Relaxed structures: Pbca HfO2(010) on P42/nmc ZrO2(001)

1 cell of HfO2(010) on 2 of ZrO2(001), with [001] along [110]; the film is strained by +1.0% and −2.5% in the plane and +0.8% along its normal. The learned potential PET-MAD placed the film on the substrate, for up to three pairs of terminations. DFT then relaxed up to 6 Å on each side of the interface, with the rest of the substrate held and the rest of the film rigid, and the same atoms of each slab alone.

The strained slab of Pbca HfO2(010) alone (16 Hf and 32 O atoms), relaxed in r2SCAN+rVV10:
48
Lattice="3.5958 3.5958 0 -3.5958 3.5958 0 0 0 33.6" pbc="T T F"
O 1.751 4.184 7.139
O -0.764 5.265 7.138
Hf 3.233 3.327 8.127
Hf 0.092 3.783 8.127
O -0.029 1.787 8.973
O -1.963 3.449 8.972
O 1.744 3.459 9.562
O -0.039 5.272 9.562
Hf -1.712 1.841 10.416
Hf -2.017 5.131 10.415
O -0.086 0.808 11.371
O -0.984 3.506 11.37
O 1.723 2.577 12.183
O 0.843 5.293 12.183
Hf 0.069 3.595 13.125
Hf -0.177 6.948 13.127
O -0.118 1.664 14.058
O -1.84 3.538 14.058
O 1.77 3.526 14.517
O -0.105 5.244 14.516
Hf -1.768 1.838 15.449
Hf 1.583 1.593 15.45
O -0.074 2.607 16.393
O -2.785 3.491 16.391
O 1.724 4.404 17.206
O -0.987 5.29 17.209
Hf 3.381 3.393 18.149
Hf 0.031 3.635 18.15
O -0.026 1.728 19.083
O -1.903 3.445 19.082
O 1.678 3.462 19.542
O -0.043 5.338 19.541
Hf -1.73 1.797 20.474
Hf -1.974 5.149 20.473
O -0.081 0.786 21.424
O -0.965 3.499 21.426
O 1.707 2.612 22.232
O 0.808 5.309 22.232
Hf 0.088 3.644 23.189
Hf -0.224 6.928 23.189
O -0.054 1.665 24.044
O -1.841 3.474 24.046
O 1.764 3.587 24.642
O -0.168 5.252 24.644
Hf 1.428 1.534 25.475
Hf -1.712 1.99 25.472
O -0.053 2.359 26.488
O -2.529 3.472 26.494
